Relaxed structures from a DFT study of an adlayer of SiH3 on Si-terminated HfSi(210) (axes b < c < a)

They can include metastable forms and reference structures, such as a clean host or a free molecule. Learned potentials proposed many of the starting structures, and made any amorphous part.

A slab (H3Hf24Si25), relaxed in rev-vdW-DF2 with the first 20 atoms held:
52
Lattice="11.48 0 0 -4.7718 9.3161 0 0 0 22.5" pbc="T T F"
Si 0.788 1.233 6
Si 4.815 4.577 6
Si -1.598 5.891 6
Si 2.429 9.235 6
Hf 9.566 1.217 6.156
Hf 3.223 2.393 6.156
Hf 7.18 5.875 6.156
Hf 0.837 7.051 6.156
Hf 6.514 2.595 6.669
Hf 0.172 3.771 6.669
Hf 4.129 7.253 6.669
Hf -2.214 8.428 6.669
Si 4.923 0.411 6.825
Si 8.95 3.754 6.825
Si 2.537 5.069 6.825
Si 6.564 8.412 6.825
Si 2.329 3.303 8.543
Si 7.395 4.618 8.543
Si -0.057 7.961 8.543
Si 5.009 9.276 8.543
Hf 2.304 9.287 8.744
Hf 0.731 1.113 8.766
Hf 4.686 4.615 8.762
Hf -1.65 5.777 8.757
Hf 4.033 1.34 9.243
Hf 1.639 5.99 9.22
Hf 6.796 7.138 9.245
Hf 9.174 2.491 9.25
Si 0.071 3.765 9.349
Si 6.452 2.533 9.39
Si 4.069 7.189 9.352
Si -2.316 8.424 9.354
Hf 2.24 3.346 11.182
Hf 7.352 4.567 11.185
Si 2.526 7.945 11.217
Hf -0.156 8.002 11.18
Hf 4.94 9.204 11.22
Si -0.154 2.094 11.378
Si 4.953 3.321 11.369
Si -2.544 6.75 11.352
Hf 1.586 0.1 11.635
Hf -0.782 4.778 11.618
Hf 4.359 5.91 11.639
Hf 6.803 1.22 11.738
Si 9.052 2.663 12.011
Si 3.985 1.201 12.058
Si 1.617 5.866 12.057
Si 6.64 7.233 12.063
H 7.077 0.735 13.732
Si 3.713 9.3 13.727
H 3.264 8.04 14.422
H 9.19 0.793 14.778

A slab (H3Hf24Si25), relaxed in rev-vdW-DF2 with the first 20 atoms held:
52
Lattice="11.48 0 0 -4.7718 9.3161 0 0 0 22.5" pbc="T T F"
Si 0.788 1.233 6
Si 4.815 4.577 6
Si -1.598 5.891 6
Si 2.429 9.235 6
Hf 9.566 1.217 6.156
Hf 3.223 2.393 6.156
Hf 7.18 5.875 6.156
Hf 0.837 7.051 6.156
Hf 6.514 2.595 6.669
Hf 0.172 3.771 6.669
Hf 4.129 7.253 6.669
Hf -2.214 8.428 6.669
Si 4.923 0.411 6.825
Si 8.95 3.754 6.825
Si 2.537 5.069 6.825
Si 6.564 8.412 6.825
Si 2.329 3.303 8.543
Si 7.395 4.618 8.543
Si -0.057 7.961 8.543
Si 5.009 9.276 8.543
Hf 0.748 1.098 8.754
Hf 4.682 4.61 8.761
Hf -1.639 5.753 8.758
Hf 2.302 9.272 8.756
Hf 9.175 2.488 9.245
Hf 1.641 5.999 9.244
Hf 6.793 7.141 9.245
Hf 4.017 1.335 9.265
Si 6.442 2.525 9.359
Si 0.087 3.748 9.352
Si 4.068 7.181 9.353
Si -2.306 8.397 9.354
Hf 2.229 3.341 11.244
Hf 7.378 4.527 11.189
Hf -0.134 7.932 11.173
Hf 5 9.182 11.186
Si -0.149 2.067 11.294
Si 4.976 3.33 11.347
Si -2.538 6.727 11.339
Si 2.579 7.981 11.344
Hf 6.813 1.255 11.618
Hf -0.784 4.753 11.619
Hf 4.371 5.91 11.624
Hf 1.591 0.079 11.664
Si 4.133 1.101 12.032
Si 9.075 2.559 12.066
Si 1.609 5.874 12.058
Si 6.655 7.2 12.071
H 1.951 3.351 13.313
Si 2.541 1.895 13.562
H 1.468 0.745 13.691
H 3.015 1.997 14.973

A slab (H3Hf24Si25), relaxed in rev-vdW-DF2 with the first 20 atoms held:
52
Lattice="11.48 0 0 -4.7718 9.3161 0 0 0 22.5" pbc="T T F"
Si 0.788 1.233 6
Si 4.815 4.577 6
Si -1.598 5.891 6
Si 2.429 9.235 6
Hf 9.566 1.217 6.156
Hf 3.223 2.393 6.156
Hf 7.18 5.875 6.156
Hf 0.837 7.051 6.156
Hf 6.514 2.595 6.669
Hf 0.172 3.771 6.669
Hf 4.129 7.253 6.669
Hf -2.214 8.428 6.669
Si 4.923 0.411 6.825
Si 8.95 3.754 6.825
Si 2.537 5.069 6.825
Si 6.564 8.412 6.825
Si 2.329 3.303 8.543
Si 7.395 4.618 8.543
Si -0.057 7.961 8.543
Si 5.009 9.276 8.543
Hf 2.299 9.267 8.748
Hf 0.734 1.106 8.759
Hf 4.682 4.617 8.751
Hf -1.651 5.768 8.756
Hf 4.022 1.333 9.235
Hf 1.646 6.006 9.226
Hf 6.784 7.141 9.249
Si 6.456 2.514 9.348
Hf 9.185 2.489 9.256
Si 0.077 3.766 9.35
Si 4.066 7.19 9.381
Si -2.314 8.415 9.351
Si 5 3.286 11.236
Hf 2.255 3.353 11.225
Hf 7.38 4.525 11.186
Hf -0.15 7.996 11.172
Hf 4.99 9.195 11.193
Si -2.541 6.737 11.344
Si -0.142 2.081 11.364
Si 2.576 7.973 11.352
Hf 1.595 0.088 11.63
Hf 6.742 1.227 11.624
Hf -0.803 4.743 11.625
Hf 4.349 5.858 11.698
Si 4.014 1.165 12.036
Si 1.549 5.891 12.006
Si 9.035 2.537 12.064
Si 6.652 7.205 12.061
Si 3.459 4.028 13.693
H 4.223 5.432 13.707
H 4.51 3.205 14.382
H 2.424 4.326 14.742

A slab (H3Hf24Si25), relaxed in rev-vdW-DF2 with the first 20 atoms held:
52
Lattice="11.48 0 0 -4.7718 9.3161 0 0 0 22.5" pbc="T T F"
Si 0.788 1.233 6
Si 4.815 4.577 6
Si -1.598 5.891 6
Si 2.429 9.235 6
Hf 9.566 1.217 6.156
Hf 3.223 2.393 6.156
Hf 7.18 5.875 6.156
Hf 0.837 7.051 6.156
Hf 6.514 2.595 6.669
Hf 0.172 3.771 6.669
Hf 4.129 7.253 6.669
Hf -2.214 8.428 6.669
Si 4.923 0.411 6.825
Si 8.95 3.754 6.825
Si 2.537 5.069 6.825
Si 6.564 8.412 6.825
Si 2.329 3.303 8.543
Si 7.395 4.618 8.543
Si -0.057 7.961 8.543
Si 5.009 9.276 8.543
Hf 0.736 1.101 8.76
Hf 4.685 4.614 8.761
Hf -1.65 5.766 8.763
Hf 2.302 9.272 8.751
Hf 4.027 1.335 9.243
Hf 9.18 2.485 9.236
Hf 1.641 5.994 9.24
Si 6.452 2.524 9.348
Si 0.078 3.758 9.345
Hf 6.796 7.162 9.261
Si 4.062 7.183 9.358
Si -2.301 8.416 9.358
Hf 2.236 3.332 11.184
Hf 7.392 4.488 11.182
Hf -0.14 7.991 11.183
Hf 4.975 9.179 11.24
Si -0.155 2.088 11.3
Si -2.495 6.724 11.333
Si 2.551 7.97 11.335
Si 4.953 3.315 11.354
Hf 6.739 1.241 11.622
Hf -0.796 4.731 11.628
Hf 4.308 5.879 11.623
Hf 1.59 0.096 11.679
Si 9.04 2.556 12.038
Si 6.666 7.043 12.002
Si 4.005 1.189 12.059
Si 1.593 5.845 12.068
H 9.784 0.105 13.317
Si 6.416 8.727 13.568
H 1.012 0.337 13.675
H 6.283 8.319 14.995

A slab (H3Hf24Si25), relaxed in rev-vdW-DF2 with the first 20 atoms held:
52
Lattice="11.48 0 0 -4.7718 9.3161 0 0 0 22.5" pbc="T T F"
Si 0.788 1.233 6
Si 4.815 4.577 6
Si -1.598 5.891 6
Si 2.429 9.235 6
Hf 9.566 1.217 6.156
Hf 3.223 2.393 6.156
Hf 7.18 5.875 6.156
Hf 0.837 7.051 6.156
Hf 6.514 2.595 6.669
Hf 0.172 3.771 6.669
Hf 4.129 7.253 6.669
Hf -2.214 8.428 6.669
Si 4.923 0.411 6.825
Si 8.95 3.754 6.825
Si 2.537 5.069 6.825
Si 6.564 8.412 6.825
Si 2.329 3.303 8.543
Si 7.395 4.618 8.543
Si -0.057 7.961 8.543
Si 5.009 9.276 8.543
Hf 4.693 4.646 8.728
Hf 0.735 1.118 8.757
Hf -1.649 5.773 8.758
Hf 2.303 9.263 8.773
Hf 4.021 1.322 9.204
Hf 9.186 2.476 9.247
Hf 6.79 7.152 9.249
Si 0.069 3.767 9.348
Hf 1.651 6.005 9.25
Si -2.318 8.419 9.347
Si 6.468 2.505 9.368
Si 4.079 7.188 9.433
Si 4.868 3.278 11.068
Hf 2.207 3.354 11.176
Hf 7.365 4.554 11.159
Hf -0.14 8.029 11.182
Hf 4.981 9.227 11.205
Si -0.15 2.095 11.346
Si -2.529 6.761 11.352
Si 2.577 8.02 11.409
Hf 1.582 0.108 11.613
Hf -0.786 4.768 11.63
Hf 6.698 1.358 11.788
Hf 4.433 5.806 11.802
Si 3.946 1.218 12.026
Si 6.662 7.274 12.041
Si 9.069 2.582 12.065
Si 1.613 5.88 12.074
Si 6.232 3.949 13.468
H 5.972 2.383 13.64
H 4.754 4.525 13.635
H 6.82 4.275 14.812

A slab (H6Hf24Si26), relaxed in rev-vdW-DF2 with the first 20 atoms held:
56
Lattice="11.48 0 0 -4.7718 9.3161 0 0 0 22.5" pbc="T T F"
Si 0.788 1.233 6
Si 4.815 4.577 6
Si -1.598 5.891 6
Si 2.429 9.235 6
Hf 9.566 1.217 6.156
Hf 3.223 2.393 6.156
Hf 7.18 5.875 6.156
Hf 0.837 7.051 6.156
Hf 6.514 2.595 6.669
Hf 0.172 3.771 6.669
Hf 4.129 7.253 6.669
Hf -2.214 8.428 6.669
Si 4.923 0.411 6.825
Si 8.95 3.754 6.825
Si 2.537 5.069 6.825
Si 6.564 8.412 6.825
Si 2.329 3.303 8.543
Si 7.395 4.618 8.543
Si -0.057 7.961 8.543
Si 5.009 9.276 8.543
Hf 2.303 9.264 8.748
Hf 0.751 1.107 8.75
Hf 4.678 4.601 8.759
Hf -1.646 5.763 8.764
Hf 4.03 1.332 9.236
Hf 9.177 2.493 9.23
Hf 1.649 6.004 9.233
Hf 6.792 7.142 9.243
Si 6.454 2.514 9.35
Si 0.087 3.767 9.361
Si 4.069 7.181 9.364
Si -2.306 8.414 9.367
Si -0.174 2.079 11.236
Hf 7.382 4.529 11.186
Hf -0.134 7.984 11.174
Hf 4.998 9.191 11.187
Hf 2.252 3.319 11.309
Si 4.992 3.279 11.302
Si -2.533 6.745 11.353
Si 2.584 7.974 11.352
Hf 6.777 1.232 11.621
Hf -0.803 4.75 11.643
Hf 1.6 0.135 11.707
Hf 4.37 5.879 11.675
Si 4.086 1.138 12.022
Si 1.552 5.89 12.006
Si 9.064 2.54 12.059
Si 6.666 7.197 12.055
H 1.171 0.588 13.621
H 4.241 5.575 13.64
Si 1.573 2.15 13.745
Si 3.296 4.264 13.759
H 0.286 2.62 14.37
H 4.333 3.424 14.449
H 2.411 4.825 14.837
H 2.517 1.943 14.898

A slab (H6Hf24Si26), relaxed in rev-vdW-DF2 with the first 20 atoms held:
56
Lattice="11.48 0 0 -4.7718 9.3161 0 0 0 22.5" pbc="T T F"
Si 0.788 1.233 6
Si 4.815 4.577 6
Si -1.598 5.891 6
Si 2.429 9.235 6
Hf 9.566 1.217 6.156
Hf 3.223 2.393 6.156
Hf 7.18 5.875 6.156
Hf 0.837 7.051 6.156
Hf 6.514 2.595 6.669
Hf 0.172 3.771 6.669
Hf 4.129 7.253 6.669
Hf -2.214 8.428 6.669
Si 4.923 0.411 6.825
Si 8.95 3.754 6.825
Si 2.537 5.069 6.825
Si 6.564 8.412 6.825
Si 2.329 3.303 8.543
Si 7.395 4.618 8.543
Si -0.057 7.961 8.543
Si 5.009 9.276 8.543
Hf 2.311 9.28 8.737
Hf 0.745 1.11 8.755
Hf 4.688 4.606 8.765
Hf -1.649 5.776 8.765
Hf 4.038 1.334 9.242
Hf 9.164 2.491 9.226
Hf 1.637 5.994 9.214
Hf 6.8 7.14 9.245
Si 0.074 3.765 9.345
Si 6.454 2.524 9.388
Si 4.072 7.174 9.351
Si -2.311 8.424 9.384
Si -0.202 2.08 11.219
Hf 2.23 3.301 11.213
Hf 7.364 4.561 11.187
Si 2.533 7.931 11.203
Hf -0.137 7.971 11.181
Hf 4.947 9.193 11.217
Si 4.966 3.31 11.38
Si -2.538 6.752 11.362
Hf -0.768 4.776 11.635
Hf 4.371 5.9 11.645
Hf 1.604 0.161 11.738
Hf 6.828 1.209 11.73
Si 4.087 1.152 12.012
Si 9.073 2.653 12.014
Si 1.637 5.845 12.059
Si 6.651 7.223 12.066
H 1.359 0.664 13.729
H 7.09 0.709 13.728
Si 1.521 2.25 13.71
Si 3.701 9.233 13.71
H 0.214 2.604 14.372
H 3.229 7.967 14.378
H 9.223 0.683 14.761
H 2.569 2.406 14.775

A slab (H6Hf24Si26), relaxed in rev-vdW-DF2 with the first 20 atoms held:
56
Lattice="11.48 0 0 -4.7718 9.3161 0 0 0 22.5" pbc="T T F"
Si 0.788 1.233 6
Si 4.815 4.577 6
Si -1.598 5.891 6
Si 2.429 9.235 6
Hf 9.566 1.217 6.156
Hf 3.223 2.393 6.156
Hf 7.18 5.875 6.156
Hf 0.837 7.051 6.156
Hf 6.514 2.595 6.669
Hf 0.172 3.771 6.669
Hf 4.129 7.253 6.669
Hf -2.214 8.428 6.669
Si 4.923 0.411 6.825
Si 8.95 3.754 6.825
Si 2.537 5.069 6.825
Si 6.564 8.412 6.825
Si 2.329 3.303 8.543
Si 7.395 4.618 8.543
Si -0.057 7.961 8.543
Si 5.009 9.276 8.543
Hf 2.305 9.278 8.741
Hf 0.746 1.101 8.755
Hf 4.682 4.62 8.753
Hf -1.646 5.77 8.767
Hf 4.032 1.334 9.241
Hf 1.64 6 9.231
Hf 9.161 2.479 9.25
Si 0.073 3.758 9.346
Hf 6.796 7.146 9.253
Si 6.436 2.532 9.355
Si 4.064 7.187 9.355
Si -2.305 8.421 9.382
Si -0.176 2.079 11.21
Hf 2.229 3.3 11.218
Hf 7.341 4.575 11.178
Hf -0.117 7.976 11.178
Hf 4.984 9.162 11.245
Si 2.568 7.97 11.292
Si 4.955 3.313 11.356
Si -2.521 6.749 11.354
Hf 6.774 1.236 11.647
Hf -0.729 4.795 11.635
Hf 4.377 5.893 11.618
Hf 1.626 0.152 11.737
Si 4.093 1.141 12.015
Si 9.072 2.717 12.036
Si 1.657 5.846 12.06
Si 6.682 7.187 12.061
H 4.864 8.957 13.314
Si 8.785 0.962 13.565
H 1.394 0.663 13.729
H 7.221 0.774 13.676
Si 1.576 2.251 13.719
H 0.269 2.589 14.397
H 2.614 2.364 14.801
H 9.13 1.278 14.98

A slab (H6Hf24Si26), relaxed in rev-vdW-DF2 with the first 20 atoms held:
56
Lattice="11.48 0 0 -4.7718 9.3161 0 0 0 22.5" pbc="T T F"
Si 0.788 1.233 6
Si 4.815 4.577 6
Si -1.598 5.891 6
Si 2.429 9.235 6
Hf 9.566 1.217 6.156
Hf 3.223 2.393 6.156
Hf 7.18 5.875 6.156
Hf 0.837 7.051 6.156
Hf 6.514 2.595 6.669
Hf 0.172 3.771 6.669
Hf 4.129 7.253 6.669
Hf -2.214 8.428 6.669
Si 4.923 0.411 6.825
Si 8.95 3.754 6.825
Si 2.537 5.069 6.825
Si 6.564 8.412 6.825
Si 2.329 3.303 8.543
Si 7.395 4.618 8.543
Si -0.057 7.961 8.543
Si 5.009 9.276 8.543
Hf 0.726 1.121 8.762
Hf 4.69 4.62 8.75
Hf -1.66 5.779 8.762
Hf 2.304 9.278 8.75
Hf 4.029 1.332 9.227
Hf 9.179 2.482 9.234
Hf 1.644 5.99 9.228
Hf 6.793 7.14 9.234
Si 0.063 3.771 9.35
Si -2.323 8.429 9.35
Si 6.455 2.53 9.373
Si 4.069 7.188 9.373
Hf 2.235 3.348 11.181
Hf 7.314 4.566 11.221
Hf -0.151 8.007 11.181
Hf 4.929 9.224 11.221
Si 4.923 3.285 11.252
Si 2.537 7.944 11.253
Si -0.155 2.101 11.381
Si -2.541 6.759 11.381
Hf 1.607 0.126 11.623
Hf -0.779 4.784 11.623
Hf 6.79 1.219 11.717
Hf 4.404 5.877 11.717
Si 9.039 2.69 11.976
Si 6.654 7.348 11.976
Si 4.001 1.211 12.062
Si 1.615 5.869 12.062
H 7.062 0.811 13.737
H 4.676 5.468 13.737
Si 8.526 0.202 13.765
Si 6.139 4.857 13.764
H 5.821 3.579 14.494
H 3.437 8.241 14.497
H 9.154 1.117 14.776
H 6.768 5.769 14.776

A slab (H9Hf24Si27), relaxed in rev-vdW-DF2 with the first 20 atoms held:
60
Lattice="11.48 0 0 -4.7718 9.3161 0 0 0 22.5" pbc="T T F"
Si 0.788 1.233 6
Si 4.815 4.577 6
Si -1.598 5.891 6
Si 2.429 9.235 6
Hf 9.566 1.217 6.156
Hf 3.223 2.393 6.156
Hf 7.18 5.875 6.156
Hf 0.837 7.051 6.156
Hf 6.514 2.595 6.669
Hf 0.172 3.771 6.669
Hf 4.129 7.253 6.669
Hf -2.214 8.428 6.669
Si 4.923 0.411 6.825
Si 8.95 3.754 6.825
Si 2.537 5.069 6.825
Si 6.564 8.412 6.825
Si 2.329 3.303 8.543
Si 7.395 4.618 8.543
Si -0.057 7.961 8.543
Si 5.009 9.276 8.543
Hf 2.309 9.277 8.739
Hf 0.744 1.112 8.753
Hf 4.679 4.602 8.765
Hf -1.648 5.774 8.757
Hf 4.036 1.331 9.24
Hf 9.171 2.498 9.228
Hf 1.646 5.999 9.215
Hf 6.796 7.137 9.239
Si 6.456 2.518 9.377
Si 0.081 3.773 9.356
Si 4.074 7.181 9.354
Si -2.314 8.422 9.368
Si -0.182 2.096 11.244
Hf 7.361 4.563 11.184
Si 2.547 7.941 11.219
Hf -0.144 7.994 11.17
Hf 4.954 9.206 11.22
Hf 2.251 3.33 11.316
Si 4.993 3.277 11.314
Si -2.543 6.761 11.349
Hf -0.79 4.785 11.626
Hf 1.593 0.149 11.711
Hf 6.827 1.215 11.729
Hf 4.372 5.885 11.685
Si 4.082 1.146 12.029
Si 9.076 2.653 12.007
Si 1.564 5.907 12.008
Si 6.652 7.23 12.059
H 1.159 0.602 13.623
H 4.274 5.55 13.647
H 7.093 0.779 13.734
Si 3.697 9.295 13.728
Si 1.552 2.164 13.751
Si 3.31 4.258 13.769
H 0.258 2.627 14.367
H 3.222 8.044 14.412
H 4.337 3.401 14.453
H 9.226 0.768 14.757
H 2.432 4.829 14.848
H 2.491 1.966 14.909

A slab (H9Hf24Si27), relaxed in rev-vdW-DF2 with the first 20 atoms held:
60
Lattice="11.48 0 0 -4.7718 9.3161 0 0 0 22.5" pbc="T T F"
Si 0.788 1.233 6
Si 4.815 4.577 6
Si -1.598 5.891 6
Si 2.429 9.235 6
Hf 9.566 1.217 6.156
Hf 3.223 2.393 6.156
Hf 7.18 5.875 6.156
Hf 0.837 7.051 6.156
Hf 6.514 2.595 6.669
Hf 0.172 3.771 6.669
Hf 4.129 7.253 6.669
Hf -2.214 8.428 6.669
Si 4.923 0.411 6.825
Si 8.95 3.754 6.825
Si 2.537 5.069 6.825
Si 6.564 8.412 6.825
Si 2.329 3.303 8.543
Si 7.395 4.618 8.543
Si -0.057 7.961 8.543
Si 5.009 9.276 8.543
Hf 0.756 1.1 8.744
Hf 4.68 4.601 8.762
Hf -1.64 5.756 8.756
Hf 2.3 9.259 8.755
Hf 4.03 1.333 9.234
Hf 9.177 2.49 9.226
Hf 6.791 7.144 9.236
Si 6.457 2.511 9.345
Hf 1.636 6 9.257
Si 0.084 3.753 9.358
Si 4.063 7.178 9.37
Si -2.301 8.409 9.362
Si -0.173 2.081 11.226
Hf 7.394 4.524 11.185
Hf -0.151 7.999 11.226
Hf 5.004 9.193 11.187
Hf 2.272 3.275 11.301
Si 5.006 3.281 11.285
Si -2.537 6.742 11.295
Si 2.608 7.993 11.338
Hf 6.789 1.245 11.621
Hf 1.607 0.138 11.692
Hf -0.805 4.751 11.669
Hf 4.422 5.884 11.68
Si 4.085 1.167 12.011
Si 1.682 5.813 11.972
Si 9.072 2.538 12.071
Si 6.693 7.21 12.056
H -0.399 8.006 13.309
H 1.21 0.555 13.621
H 4.302 5.521 13.638
Si 0.181 6.564 13.586
Si 1.606 2.119 13.74
Si 3.376 4.194 13.741
H -0.918 5.441 13.692
H 0.332 2.587 14.393
H 4.418 3.349 14.417
H 2.504 4.747 14.838
H 2.569 1.912 14.88
H 0.647 6.673 14.997

A slab (H9Hf24Si27), relaxed in rev-vdW-DF2 with the first 20 atoms held:
60
Lattice="11.48 0 0 -4.7718 9.3161 0 0 0 22.5" pbc="T T F"
Si 0.788 1.233 6
Si 4.815 4.577 6
Si -1.598 5.891 6
Si 2.429 9.235 6
Hf 9.566 1.217 6.156
Hf 3.223 2.393 6.156
Hf 7.18 5.875 6.156
Hf 0.837 7.051 6.156
Hf 6.514 2.595 6.669
Hf 0.172 3.771 6.669
Hf 4.129 7.253 6.669
Hf -2.214 8.428 6.669
Si 4.923 0.411 6.825
Si 8.95 3.754 6.825
Si 2.537 5.069 6.825
Si 6.564 8.412 6.825
Si 2.329 3.303 8.543
Si 7.395 4.618 8.543
Si -0.057 7.961 8.543
Si 5.009 9.276 8.543
Hf 0.744 1.115 8.742
Hf 2.301 9.261 8.744
Hf 4.674 4.599 8.756
Hf -1.65 5.764 8.761
Hf 4.038 1.337 9.24
Hf 9.19 2.491 9.219
Hf 1.644 6.002 9.231
Hf 6.783 7.142 9.235
Si 6.462 2.511 9.346
Si 0.09 3.771 9.382
Si 4.064 7.178 9.364
Si -2.316 8.43 9.357
Si -0.169 2.091 11.236
Hf 7.407 4.533 11.221
Si -2.533 6.811 11.244
Hf -0.131 7.995 11.172
Hf 4.999 9.185 11.18
Hf 2.261 3.321 11.318
Si 5 3.283 11.307
Si 2.586 7.968 11.341
Hf 6.771 1.229 11.614
Hf 1.589 0.139 11.707
Hf -0.848 4.765 11.71
Hf 4.372 5.878 11.678
Si 4.08 1.147 12.023
Si 9.07 2.475 12.013
Si 1.545 5.888 11.998
Si 6.66 7.235 12.038
H 1.206 0.57 13.629
H 4.231 5.59 13.644
H -1.256 4.918 13.725
Si 8.645 5.151 13.699
Si 1.582 2.141 13.754
Si 3.302 4.263 13.764
H 0.295 2.59 14.389
H 4.35 3.429 14.445
H -2.888 6.483 14.384
H 8.226 4.132 14.72
H 2.417 4.815 14.847
H 2.54 1.939 14.896

A slab (H9Hf24Si27), relaxed in rev-vdW-DF2 with the first 20 atoms held:
60
Lattice="11.48 0 0 -4.7718 9.3161 0 0 0 22.5" pbc="T T F"
Si 0.788 1.233 6
Si 4.815 4.577 6
Si -1.598 5.891 6
Si 2.429 9.235 6
Hf 9.566 1.217 6.156
Hf 3.223 2.393 6.156
Hf 7.18 5.875 6.156
Hf 0.837 7.051 6.156
Hf 6.514 2.595 6.669
Hf 0.172 3.771 6.669
Hf 4.129 7.253 6.669
Hf -2.214 8.428 6.669
Si 4.923 0.411 6.825
Si 8.95 3.754 6.825
Si 2.537 5.069 6.825
Si 6.564 8.412 6.825
Si 2.329 3.303 8.543
Si 7.395 4.618 8.543
Si -0.057 7.961 8.543
Si 5.009 9.276 8.543
Hf 0.749 1.109 8.752
Hf 4.68 4.601 8.757
Hf -1.649 5.758 8.761
Hf 2.302 9.264 8.754
Hf 4.027 1.329 9.232
Hf 9.182 2.511 9.244
Hf 1.646 6 9.233
Hf 6.791 7.142 9.232
Si 6.451 2.511 9.349
Si 0.093 3.768 9.362
Si 4.067 7.177 9.357
Si -2.31 8.416 9.357
Si -0.131 2.07 11.224
Hf 7.374 4.517 11.237
Hf -0.137 7.985 11.174
Hf 5.02 9.15 11.181
Hf 2.257 3.317 11.315
Si 4.981 3.268 11.284
Si -2.54 6.758 11.297
Si 2.588 7.968 11.349
Hf 6.735 1.211 11.618
Hf 1.595 0.115 11.707
Hf -0.804 4.763 11.678
Hf 4.369 5.875 11.675
Si 4.071 1.136 12.03
Si 9.084 2.388 12.002
Si 1.561 5.89 12.004
Si 6.667 7.215 12.037
H 7.398 4.75 13.309
H 1.224 0.556 13.632
Si 8.806 4.066 13.575
H 4.241 5.578 13.642
Si 1.576 2.131 13.743
H -1.375 4.998 13.675
Si 3.3 4.259 13.758
H 0.281 2.569 14.377
H 4.35 3.426 14.445
H 2.422 4.816 14.845
H 2.518 1.947 14.903
H 8.674 3.65 14.998

A slab (H12Hf24Si28), relaxed in rev-vdW-DF2 with the first 20 atoms held:
64
Lattice="11.48 0 0 -4.7718 9.3161 0 0 0 22.5" pbc="T T F"
Si 0.788 1.233 6
Si 4.815 4.577 6
Si -1.598 5.891 6
Si 2.429 9.235 6
Hf 9.566 1.217 6.156
Hf 3.223 2.393 6.156
Hf 7.18 5.875 6.156
Hf 0.837 7.051 6.156
Hf 6.514 2.595 6.669
Hf 0.172 3.771 6.669
Hf 4.129 7.253 6.669
Hf -2.214 8.428 6.669
Si 4.923 0.411 6.825
Si 8.95 3.754 6.825
Si 2.537 5.069 6.825
Si 6.564 8.412 6.825
Si 2.329 3.303 8.543
Si 7.395 4.618 8.543
Si -0.057 7.961 8.543
Si 5.009 9.276 8.543
Hf 0.747 1.108 8.751
Hf 4.68 4.594 8.754
Hf -1.639 5.766 8.751
Hf 2.294 9.252 8.754
Hf 4.037 1.337 9.225
Hf 9.174 2.492 9.225
Hf 1.651 5.995 9.225
Hf 6.788 7.15 9.225
Si 6.457 2.512 9.356
Si 0.084 3.771 9.373
Si 4.071 7.17 9.356
Si -2.301 8.429 9.373
Si -0.182 2.093 11.228
Hf 7.386 4.532 11.187
Si -2.568 6.751 11.228
Hf 5 9.191 11.187
Hf 2.253 3.314 11.299
Si 5.001 3.277 11.292
Si 2.615 7.935 11.292
Hf -0.132 7.972 11.299
Hf 1.584 0.141 11.72
Hf 6.776 1.21 11.672
Hf -0.802 4.799 11.72
Hf 4.39 5.868 11.672
Si 4.023 1.183 11.973
Si 1.637 5.84 11.973
Si 9.069 2.536 12.055
Si 6.683 7.194 12.055
H 1.101 0.633 13.611
H 6.687 0.854 13.631
H -1.284 5.292 13.611
H 4.301 5.512 13.631
Si 1.548 2.179 13.748
Si -0.838 6.837 13.748
Si 3.339 4.219 13.754
Si 0.954 8.878 13.754
H 0.266 2.678 14.361
H 4.366 3.34 14.41
H -2.12 7.336 14.36
H 1.981 7.998 14.41
H 4.855 0.125 14.843
H 2.47 4.782 14.843
H 2.492 1.945 14.895
H 0.107 6.604 14.895

A slab (H12Hf24Si28), relaxed in rev-vdW-DF2 with the first 20 atoms held:
64
Lattice="11.48 0 0 -4.7718 9.3161 0 0 0 22.5" pbc="T T F"
Si 0.788 1.233 6
Si 4.815 4.577 6
Si -1.598 5.891 6
Si 2.429 9.235 6
Hf 9.566 1.217 6.156
Hf 3.223 2.393 6.156
Hf 7.18 5.875 6.156
Hf 0.837 7.051 6.156
Hf 6.514 2.595 6.669
Hf 0.172 3.771 6.669
Hf 4.129 7.253 6.669
Hf -2.214 8.428 6.669
Si 4.923 0.411 6.825
Si 8.95 3.754 6.825
Si 2.537 5.069 6.825
Si 6.564 8.412 6.825
Si 2.329 3.303 8.543
Si 7.395 4.618 8.543
Si -0.057 7.961 8.543
Si 5.009 9.276 8.543
Hf 4.687 4.621 8.748
Hf -1.648 5.762 8.749
Hf 2.299 9.284 8.743
Hf 0.731 1.099 8.766
Hf 4.028 1.337 9.237
Hf 9.178 2.489 9.236
Si 0.072 3.755 9.341
Hf 1.633 5.99 9.251
Hf 6.789 7.135 9.26
Si 6.453 2.527 9.359
Si 4.053 7.189 9.357
Si -2.308 8.414 9.365
Hf 2.27 3.296 11.169
Hf 7.389 4.512 11.233
Hf -0.143 8.011 11.243
Si 2.58 7.965 11.226
Si -0.144 2.134 11.278
Si 4.974 3.311 11.285
Si -2.498 6.748 11.281
Hf 4.966 9.24 11.319
Hf 4.433 5.895 11.639
Hf 1.628 0.15 11.683
Hf 6.808 1.233 11.684
Hf -0.755 4.773 11.656
Si 9.087 2.629 12.023
Si 1.763 5.787 12.043
Si 6.705 7.297 11.986
Si 4.027 1.237 12.052
H 7.266 4.303 13.311
H -0.372 8.045 13.317
H 1.274 0.279 13.643
H 6.905 0.693 13.622
Si 6.416 5.615 13.575
Si 0.178 6.573 13.576
Si 8.4 0.084 13.743
H -0.905 5.426 13.678
H 4.853 5.405 13.673
Si 11.134 0.298 13.75
H -0.429 1.639 14.421
H 3.24 8.095 14.393
H 8.792 0.975 14.893
H 6.308 8.59 14.854
H 6.769 5.931 14.988
H 0.627 6.662 14.994
